Relaxed structures: P63/mmc PdTe(10-10) on Pm-3m BaZrO3(110)

1 cell of PdTe(10-10) on 1 of BaZrO3(110), with [1-210] along [001]; the film is strained by +3.9% and +0.6% in the plane and −3.0% along its normal. The learned potential PET-MAD placed the film on the substrate, for up to three pairs of terminations. DFT then relaxed up to 6 Å on each side of the interface, with the rest of the substrate held and the rest of the film rigid, and the same atoms of each slab alone.

The interface (7 Ba, 21 O, 8 Pd, 8 Te and 7 Zr atoms), relaxed in r2SCAN+rVV10:
51
Lattice="4.1947 0 0 0 5.9322 0 0 0 48" pbc="T T F"
O 2.1 4.788 6.861
O 0.003 2.798 7.803
Ba 0.002 0.053 7.855
Zr 2.099 3.191 7.928
O 2.098 1.334 9.249
O 2.096 4.259 9.575
Zr 2.097 0.036 10.859
Ba 0.001 2.973 10.905
O 0.001 5.914 10.857
O 2.097 1.483 12.357
O 2.097 4.449 12.357
Ba 0 0 13.84
O 0 2.966 13.84
Zr 2.097 2.966 13.84
O 2.097 1.483 15.323
O 2.097 4.449 15.323
O 0 0 16.806
Zr 2.097 0 16.806
Ba 0 2.966 16.806
O 2.097 1.483 18.289
O 2.097 4.449 18.289
Ba 0 0 19.772
O 0 2.966 19.772
Zr 2.097 2.966 19.772
O 2.097 1.483 21.255
O 2.097 4.449 21.255
Ba 0 2.973 22.714
O 0 5.928 22.741
Zr 2.097 0.029 22.75
O 2.097 4.28 24.045
O 2.097 1.327 24.365
Ba 0 0.028 25.75
O 0 2.834 25.7
Zr 2.097 3.146 25.671
O 2.097 4.717 26.818
Te 2.096 1.716 28.565
Pd 4.194 3.249 29.616
Pd 4.194 0.296 29.658
Te 2.096 4.743 30.562
Te 4.194 1.828 31.971
Pd 2.096 0.343 33.015
Pd 2.097 3.326 33.01
Te 4.194 4.816 34.176
Te 2.096 1.85 35.375
Pd 4.189 0.382 36.518
Pd 4.194 3.312 36.521
Te 2.096 4.81 37.596
Te 0.001 1.839 38.98
Pd 2.099 0.325 39.926
Pd 2.099 3.353 39.922
Te 0.002 4.805 41.077

The strained slab of P63/mmc PdTe(10-10) alone (8 Pd and 8 Te atoms), relaxed in r2SCAN+rVV10:
16
Lattice="4.1947 0 0 0 5.9322 0 0 0 25.92" pbc="T T F"
Te 2.096 1.864 6.687
Pd 4.193 0.417 7.827
Pd 4.194 3.315 7.821
Te 2.096 4.834 8.753
Te 4.192 1.875 10.146
Pd 2.094 0.389 11.187
Pd 2.094 3.369 11.19
Te 4.191 4.851 12.361
Te 2.094 1.885 13.56
Pd 4.187 0.417 14.703
Pd 4.192 3.347 14.706
Te 2.094 4.846 15.781
Te 4.194 1.875 17.165
Pd 2.098 0.36 18.112
Pd 2.098 3.388 18.108
Te 0 4.841 19.262
